Relaxed structures: amorphous Al38Hf33Mg29 oxide

A learned potential made each cell by melting and quenching, and DFT then relaxed it at 0 K.

A cell of the glass, with its volume free (Al16Hf13Mg12O62), relaxed in r2SCAN+rVV10:
103
Lattice="10.5245 0 0 0 10.5245 0 0 0 10.5245" pbc="T T T"
O 9.097 8.889 0.089
O 6.112 3.188 0.164
Al 5.675 7.643 0.309
Mg 1.989 4.394 0.421
Al 6.638 4.774 0.407
O 8.336 4.435 0.494
Al 9.646 5.555 0.672
Mg 8.074 2.524 0.941
O 0.288 10.513 0.914
O 4.858 1.085 1.096
O 4.104 7.819 1.107
O 1.367 7.558 1.29
Hf 6.992 9.88 1.271
O 0.346 4.634 1.509
O 6.875 7.777 1.594
Hf 3.609 10.068 1.657
O 9.265 6.832 1.84
Hf 10.2 8.664 1.895
O 6.173 5.192 2.03
O 2.814 5.331 1.978
O 2.351 1.157 2.06
O 9.659 2.277 2.232
Al 0.616 1.241 2.255
O 7.107 1.493 2.452
O 5.436 9.687 2.493
O 8.546 9.688 2.531
Al 5.38 1.73 2.683
O 4.392 3.151 2.771
Al 1.608 6.43 2.922
Hf 7.591 6.407 2.992
Al 10.315 3.97 3.11
Hf 4.419 5.082 3.102
O 2.901 9.237 3.331
O 0.098 0.156 3.583
Mg 4.613 8.24 3.635
Hf 8.593 0.908 3.709
O 8.732 4.82 3.666
O 0.459 7.855 3.658
Mg 2.926 2.008 3.845
O 1.02 2.775 3.893
O 5.723 6.589 3.97
O 0.69 5.32 4.12
O 3.062 6.691 4.071
O 4.725 1.038 4.16
Hf 1.437 9.307 4.667
O 8.058 7.386 4.811
O 7.624 10.281 5.031
O 9.005 2.217 5.127
O 4.061 4.426 5.082
O 2.175 0.659 5.236
Mg 9.59 6.108 5.22
Mg 0.297 1.359 5.328
O 5.405 8.837 5.348
Mg 1.045 4.002 5.611
Al 3.257 5.918 5.64
Al 6.362 7.145 5.57
Hf 5.752 0.342 5.755
O 10.338 9.881 6.01
O 6.11 2.409 6.051
Mg 7.76 3.524 6.152
O 6.743 5.332 6.393
O 4.552 6.761 6.409
O 2.005 8.451 6.393
Al 4.811 3.496 6.464
Hf 8.391 9.147 6.612
O 0.813 2.416 6.813
O 9.952 4.78 6.799
O 2.068 5.32 6.764
Mg 3.94 8.544 6.802
Al 2.726 1.006 6.882
O 3.368 2.608 6.935
O 4.208 10.464 7.059
O 6.961 7.769 7.245
O 9.802 7.525 7.272
O 7.133 0.004 7.475
Al 0.77 9.321 7.515
O 4.766 4.447 7.99
Hf 5.714 6.195 7.975
O 1.739 0.177 8.064
O 8.062 2.675 8.069
Hf 0.628 5.986 8.106
Hf 10.056 2.955 8.155
Mg 2.862 3.976 8.36
O 9.582 9.734 8.403
Al 7.095 1.314 8.679
O 4.278 7.88 8.759
O 1.01 8.11 8.933
O 5.377 1.319 8.998
Mg 4.731 9.972 8.991
O 0.726 4.201 9.114
Al 9.655 8.044 9.151
O 2.418 5.837 9.483
O 10.427 1.608 9.564
O 9.751 6.351 9.642
Mg 1.807 0.973 9.898
Al 9.575 0.105 10.042
O 3.016 2.787 10.039
O 6.133 6.152 9.981
Hf 2.672 7.696 10.154
O 6.094 9.205 10.15
O 7.929 0.839 10.31
Al 4.705 2.268 10.287
O 3.03 9.885 10.262

A cell of the glass, with its volume free (Al14Hf13Mg11O58), relaxed in r2SCAN+rVV10:
96
Lattice="10.2629 0 0 0 10.2629 0 0 0 10.2629" pbc="T T T"
O 8.617 5.049 0.012
O 1.273 5.5 0.116
O 2.883 7.463 0.119
O 5.507 7.712 0.156
O 9.779 9.873 0.158
Al 4.488 6.294 0.32
O 8.432 7.459 0.29
Mg 1.565 3.602 0.413
Hf 3.644 1.179 0.462
O 0.093 2.373 0.495
O 5.8 4.929 0.795
O 7.769 2.486 0.99
O 5.135 2.233 1.235
Al 8.804 8.912 1.242
O 7.205 9.795 1.198
Mg 9.887 5.924 1.277
Mg 7.22 6.18 1.318
O 0.588 7.823 1.381
O 2.387 10.164 1.376
Al 5.843 8.758 1.507
Al 2.109 6.678 1.664
O 2.758 2.996 1.831
O 3.657 5.746 1.785
Al 9.307 2.413 1.9
O 4.76 10.051 2.088
Hf 6.609 1.285 2.289
Hf 4.494 3.903 2.362
O 6.265 7.454 2.66
O 8.667 1.06 2.8
O 8.487 5.795 2.775
O 0.995 5.856 2.873
O 10.186 3.427 2.973
O 2.786 7.948 2.993
O 8.962 8.663 3.043
Al 3.151 9.709 3.049
O 6.4 3.212 3.232
Mg 1.775 2.733 3.538
Mg 0.521 7.726 3.501
Mg 4.478 7 3.562
O 1.938 0.703 3.918
Al 10.219 4.858 4.046
O 6.658 0.228 4.063
O 4.459 5.146 4.079
Al 8.447 10.073 4.089
Hf 7.726 6.943 4.236
O 4.038 2.723 4.25
O 4.087 9.651 4.718
O 9.679 6.413 4.937
Hf 5.802 3.738 5.043
O 1.358 4.105 5.054
Al 0.89 0.07 5.248
O 9.522 0.737 5.246
O 5.678 7.575 5.172
O 0.804 8.606 5.248
Al 5.802 9.381 5.201
Mg 3.483 1.167 5.287
O 7.89 8.781 5.326
O 6.942 5.44 5.377
Mg 2.949 5.089 5.531
O 9.301 3.783 5.809
O 6.633 2.318 6.223
O 2.009 6.648 6.337
Al 0.257 7.18 6.357
O 2.074 0.238 6.528
Hf 8.585 2.127 6.552
O 4.673 4.714 6.583
Mg 2.679 8.53 6.554
Al 0.569 4.066 6.777
Hf 5.752 6.441 6.918
O 6.082 9.831 6.903
O 3.756 1.98 7.064
Al 7.895 9.069 7.119
O 9.256 7.906 7.377
O 0.555 2.315 7.513
O 2.197 4.38 7.541
O 4.179 7.564 7.544
Mg 5.542 1.218 7.728
O 0.01 5.645 7.706
O 8.594 0.307 7.78
Al 2.166 1.466 7.825
O 6.944 7.773 8.015
Hf 4.019 3.689 8.227
O 6.964 5.285 8.251
O 1.421 8.135 8.355
O 8.471 2.725 8.52
Hf 2.095 6.26 8.575
Hf 8.533 6.489 8.713
Mg 5.268 8.748 8.693
O 5.649 2.781 8.874
O 1.487 0.48 9.119
Hf 9.818 1.231 9.208
O 3.953 5.442 9.166
O 4.522 0.186 9.277
O 2.778 2.562 9.424
Hf 7.183 3.723 9.763
Hf 1.442 8.999 10.207

A cell of the glass, with its volume free (Al16Hf13Mg12O62), relaxed in r2SCAN+rVV10:
103
Lattice="10.6438 0 0 0 10.6438 0 0 0 10.6438" pbc="T T T"
Mg 5.557 4.768 0.051
O 5.773 9.249 0.247
Al 6.99 8.051 0.295
O 5.946 1.074 0.413
Al 0.17 1.969 0.431
O 1.643 9.645 0.426
Hf 1.251 6.472 0.514
Mg 7.845 1.839 0.554
Al 4.351 1.749 0.689
O 9.587 3.176 0.746
O 3.98 3.421 0.717
O 7.089 3.737 0.795
O 5.938 6.695 0.794
O 9.678 0.698 0.959
Hf 10.193 9.461 1.149
O 8.273 8.681 1.371
O 2.941 6.025 1.611
O 1.193 2.338 1.81
O 3.694 0.652 1.91
Hf 2.368 3.948 1.85
O 8.573 5.713 1.855
O 0.304 7.625 1.912
Mg 5.365 10.213 1.869
Al 2.535 9.961 1.991
O 0.564 4.905 2.28
Hf 4.63 6.836 2.398
O 3.816 8.724 2.412
O 5.284 4.779 2.53
Hf 7.348 4.306 2.69
O 0.918 10.114 2.719
Mg 10.14 3.079 2.832
O 8.024 2.42 2.888
Hf 10.266 6.33 3.334
Mg 7.717 8.879 3.322
O 6.559 10.627 3.318
O 6.261 7.454 3.703
O 2.652 3.873 3.868
Al 8.166 1.081 4.045
O 9.093 10.194 3.968
Al 0.224 0.056 4.215
O 9.011 4.915 4.178
O 9.01 7.609 4.294
Hf 4.646 4.186 4.426
O 9.917 1.796 4.493
O 4.144 6.315 4.451
O 4.642 2.119 4.608
Al 5.572 0.64 4.656
O 6.579 4.605 4.669
O 0.92 6.468 4.89
O 1.564 0.832 5.081
Hf 7.66 6.29 5.061
Hf 4.976 7.968 5.435
O 4.704 9.949 5.394
O 7.075 1.075 5.502
Mg 2.808 2.19 5.548
Mg 1.977 4.932 5.556
O 0.412 9.374 5.554
Mg 9.088 9.001 5.826
O 7.101 8.385 5.875
Al 10.196 2.316 6.197
O 3.782 4.177 6.256
O 0.942 3.388 6.473
Hf 1.112 7.644 6.541
O 3.146 8.049 6.476
Al 1.272 0.003 6.652
O 8.612 2.764 6.793
O 7.559 5.878 6.906
O 2.788 0.871 7.268
O 10.496 0.887 7.259
O 9.882 7.637 7.337
Mg 3.963 9.902 7.261
O 1.714 5.853 7.443
O 8.354 10.035 7.436
Hf 7.172 1.515 7.514
O 5.424 7.806 7.475
Al 6.887 8.977 7.616
Mg 8.233 4.343 7.785
O 5.864 2.927 7.87
Al 4.444 3.973 7.883
O 1.401 9.384 7.938
O 5.886 10.465 8.101
Mg 6.426 6.364 8.383
Mg 3.678 7.116 8.36
Hf 1.127 4.237 8.474
Al 9.503 0.168 8.585
O 2.981 3.29 8.558
Al 2.561 1.641 8.841
O 9.854 4.321 8.826
O 4.717 5.446 8.813
Al 9.39 7.836 8.994
O 7.555 7.971 9.147
O 3.841 9.204 9.093
O 8.325 1.342 9.205
O 7.359 5.089 9.415
O 0.96 1.864 9.521
Al 2.155 9.09 9.502
O 2.125 7.34 9.644
O 9.912 9.422 9.674
Al 5.112 10.388 9.75
O 3.76 0.961 9.863
O 9.961 6.673 10.193
O 1.44 4.612 10.478
Hf 8.869 4.871 10.63

A cell of the glass, with its volume free (Al14Hf13Mg11O58), relaxed in r2SCAN+rVV10:
96
Lattice="10.3369 0 0 0 10.3369 0 0 0 10.3369" pbc="T T T"
O 3.094 10.016 0.047
O 2.291 4.888 0.131
O 2.616 7.373 0.345
O 0.526 0.063 0.373
O 5.913 3.3 0.398
O 0.107 7.823 0.617
O 7.949 8.557 0.615
Hf 4.029 3.876 0.755
O 9.983 5.004 0.83
O 8.632 0.792 0.929
Hf 8.068 4.498 0.876
Hf 6.799 1.6 1.101
O 5.944 10.157 1.101
Mg 4.444 8.824 1.206
Mg 1.275 6.359 1.588
Hf 9.425 9.322 1.646
Hf 2.093 0.664 1.712
O 3.216 2.386 1.941
O 7.892 3.057 2.161
O 7.1 5.626 2.506
O 3.607 10.043 2.63
O 4.322 7.502 2.711
O 4.499 4.436 2.779
O 1.083 9.557 2.773
O 1.013 1.917 3.047
O 1.675 4.898 2.983
O 5.967 1.701 3.054
O 9.124 7.827 3.117
Mg 6.385 3.587 3.314
O 9.072 10.291 3.548
Al 4.6 0.728 3.642
Al 8.16 6.497 3.647
Mg 2.851 8.456 3.616
Hf 2.574 3.244 3.721
Hf 5.268 6.178 3.726
O 1.232 7.234 3.732
Al 10.134 1.294 4.144
Mg 7.385 0.772 4.387
O 9.295 5.34 4.38
Al 0.796 5.614 4.355
Hf 0.072 8.782 4.45
O 3.388 1.539 4.619
O 8.76 2.279 4.607
O 5.619 10.091 4.645
O 6.914 7.129 4.722
O 6.14 4.507 4.984
O 0.765 3.733 5.125
Al 9.283 3.775 5.287
O 0.516 0.3 5.458
O 3.359 4.031 5.513
O 4.283 6.482 5.498
O 2.709 8.937 5.543
O 9.148 8.561 6.003
O 1.071 6.098 6.086
Mg 2.459 0.596 6.188
O 7.128 0.704 6.441
Al 5.514 10.3 6.356
Al 3.695 7.826 6.478
Hf 4.998 4.723 6.574
Hf 7.362 7.749 6.695
O 8.746 3.578 6.937
Hf 1.856 4.217 6.872
O 5.309 8.627 6.9
O 1.903 2.327 7.3
O 8.674 6.329 7.324
Mg 10.221 9.83 7.293
O 4.325 0.673 7.436
Al 0.057 6.498 7.436
O 6.105 6.176 7.638
O 6.142 3.366 7.719
Hf 7.849 1.956 7.798
O 3.376 5.073 7.915
Mg 7.688 4.834 8.046
O 3.084 7.689 8.2
O 1.719 10.286 8.213
O 0.181 8.002 8.325
O 9.381 0.853 8.406
O 0.585 5.059 8.414
O 7.601 8.657 8.455
Mg 5.07 2.039 8.7
Mg 4.133 9.402 8.67
Al 2.114 1.602 8.872
O 6.622 0.91 9.269
Al 3.157 6.193 9.394
Al 5.958 6.643 9.395
O 3.485 2.451 9.639
Mg 8.885 7.501 9.602
O 8.487 3.009 9.736
Hf 1.509 8.755 9.727
O 7.533 5.923 9.807
O 5.395 8.285 9.779
O 0.852 2.474 9.932
Al 6.8 9.451 9.933
Al 9.7 1.48 10.034
Al 0.718 4.255 9.995
O 4.713 5.662 10.118

A cell of the glass, with its volume free (Al14Hf13Mg11O58), relaxed in r2SCAN+rVV10:
96
Lattice="10.311 0 0 0 10.311 0 0 0 10.311" pbc="T T T"
Hf 5.575 4.397 0.083
O 1.182 2.322 0.174
O 4.602 8.569 0.23
O 9.358 5.025 0.26
O 6.051 2.323 0.568
O 3.452 0.853 0.697
Al 7.509 1.28 0.742
O 5.077 6.239 0.741
O 3.78 3.751 0.83
O 7.377 7.529 0.765
O 8.789 2.446 1.054
O 2.012 8.806 1.052
O 0.162 0.274 1.271
O 2.317 6.176 1.354
O 7.042 4.841 1.466
O 9.72 7.93 1.51
Al 0.154 1.984 1.687
Al 8.711 4.148 1.674
Hf 3.751 9.446 1.822
Mg 2.192 4.279 1.926
O 7.362 10.275 1.875
Hf 4.443 2.182 2.015
Al 6.358 6.521 2.001
Al 8.272 8.724 2.126
O 0.304 3.798 2.153
Mg 0.636 9.16 2.623
O 4.944 0.364 2.981
O 2.747 2.604 2.982
Al 2.477 6.778 2.983
O 6.81 8.154 3.104
O 3.863 7.881 3.198
O 2.268 10.183 3.262
O 8.513 4.051 3.423
O 5.562 2.856 3.543
Al 6.471 9.911 3.494
O 0.207 1.683 3.571
O 5.935 5.96 3.624
O 9.142 9.467 3.633
O 2.082 5.218 3.778
O 1.316 7.731 3.908
Al 2.007 1.433 4.118
Mg 6.761 4.314 4.088
Hf 0.036 3.863 4.19
O 7.103 0.853 4.603
Al 5.967 7.342 4.741
Mg 3.362 9.277 4.687
Hf 9.156 0.621 4.961
O 5.49 9.163 5.037
Hf 5.178 1.638 5.237
Mg 3.055 4.384 5.218
O 9.979 5.575 5.197
O 3.35 0.954 5.273
Al 0.994 6.729 5.273
O 1.655 2.972 5.377
O 9.327 2.704 5.635
O 4.637 3.473 5.895
O 7.335 7.776 5.867
O 0.602 0.37 6.045
O 5.014 6.343 6.05
O 7.445 4.9 6.066
O 2.298 5.956 6.312
O 2.984 8.595 6.444
O 0.146 7.529 6.643
Al 6.564 9.412 6.582
Hf 8.66 6.568 6.725
O 8.215 10.22 6.778
Al 3.634 7.032 6.885
O 5.494 0.695 7.041
Al 8.562 3.54 7.003
Hf 1.135 2.072 7.111
Hf 5.709 4.578 7.201
Mg 1.109 9.09 7.333
O 7.008 3.015 7.569
Mg 3.868 9.912 7.746
O 9.435 4.891 7.809
Mg 1.039 5.543 7.783
O 5.625 8.664 7.912
O 9.566 2.215 8.094
Al 8.871 0.535 8.304
O 2.523 1.207 8.268
O 1.56 3.75 8.253
Mg 6.025 1.763 8.636
O 3.92 6.563 8.565
O 8.205 7.415 8.566
O 4.754 3.425 8.708
O 0.024 10.027 8.772
O 6.386 5.536 8.876
O 2.46 9.032 8.902
O 0.935 6.779 9.302
O 7.538 0.671 9.414
Mg 2.927 2.872 9.439
Mg 10.195 3.563 9.476
Hf 6.034 7.481 9.455
Hf 1.532 0.193 10.095
Hf 9.409 6.925 10.142
Hf 2.773 7.333 10.06

A cell of the glass, with its volume free (Al16Hf13Mg12O62), relaxed in r2SCAN+rVV10:
103
Lattice="10.686 0 0 0 10.686 0 0 0 10.686" pbc="T T T"
O 9.852 3.278 0.075
O 2.728 1.521 0.209
Al 1.596 10.642 0.332
O 6.59 9.329 0.418
O 5.745 1.713 0.843
O 4.288 6.653 0.82
O 3.187 9.739 0.812
O 1.738 6.292 0.861
O 8.623 0.635 1.021
Hf 0.586 4.684 0.993
Al 9.189 2.219 1.26
O 9.11 8.313 1.387
O 5.352 4.139 1.463
Hf 4.055 0.713 1.558
Mg 2.711 7.889 1.632
O 1.036 0.355 2.031
Al 6.297 2.873 2.148
Al 4.872 5.634 2.139
Hf 5.818 8.54 2.121
O 1.91 3.716 2.272
O 8.01 2.994 2.35
O 10.185 5.481 2.5
Mg 8.558 9.994 2.459
O 10.318 2.415 2.583
O 6.251 6.554 2.74
O 5.401 10.427 2.679
Al 1.348 2.037 2.771
Mg 10.135 7.525 2.83
O 1.263 8.2 2.862
O 4.06 8.195 3.033
O 3.095 1.479 3.105
Al 0.909 9.812 3.32
O 7.273 8.717 3.516
O 3.742 5.579 3.572
Al 8.985 2.238 3.808
O 5.852 2.465 3.762
O 9.91 9.487 3.808
O 7.983 0.694 3.896
Al 2.493 4.196 3.921
Al 10.131 5.093 4.217
Mg 6.093 0.588 4.273
Al 3.908 7.203 4.424
Hf 7.144 6.896 4.531
O 1.344 2.647 4.552
O 1.18 5.198 4.665
O 1.827 10.36 4.739
O 9.219 6.553 4.771
O 10.014 1.251 4.962
O 3.687 3.413 5.021
Al 5.43 3.587 5.004
O 9.314 3.68 4.98
O 6.571 4.974 5.008
Hf 2.843 1.376 5.202
O 5.369 7.542 5.378
Hf 9.015 10.326 5.484
O 4.67 0.715 5.633
O 2.693 7.383 5.656
Mg 1.577 8.93 6.025
Al 1.887 5.908 6.114
Mg 7.707 4.006 6.404
O 7.632 8.122 6.36
O 10.309 8.978 6.441
Hf 0.01 2.423 6.463
O 7.346 0.412 6.591
O 5.868 3.084 6.668
O 1.855 1.688 6.991
O 0.496 6.316 7.042
Hf 9.417 7.174 7.01
Al 5.939 8.166 6.974
O 2.687 4.794 7.143
O 9.938 0.637 7.288
Hf 5.447 0.928 7.48
O 8.515 5.452 7.494
O 8.743 2.745 7.599
Mg 4.345 4.05 7.633
O 5.095 9.573 7.7
O 1.944 9.347 7.866
Al 8.285 1.011 8.062
O 5.453 6.937 8.101
O 0.395 3.475 8.215
Mg 3.533 8.26 8.377
O 4.092 2.185 8.52
Mg 1.326 5.22 8.522
Hf 0.13 9.853 8.539
O 9.802 7.972 8.852
O 6.747 1.45 8.967
Hf 2.085 2.34 9.086
Hf 9.12 4.234 9.072
O 2.482 6.817 9.172
O 8.585 10.276 9.172
Al 6.193 5.843 9.316
O 7.157 4.275 9.531
O 4.668 4.863 9.473
O 0.813 0.842 9.561
O 10.472 5.579 9.877
Mg 5.576 3.145 10.084
O 2.172 4.165 10.096
O 7.361 6.866 10.067
Mg 0.736 7.329 10.094
Al 3.251 5.707 10.337
Hf 8.334 8.493 10.325
O 0.713 9.216 10.439
Mg 7.066 0.465 10.614
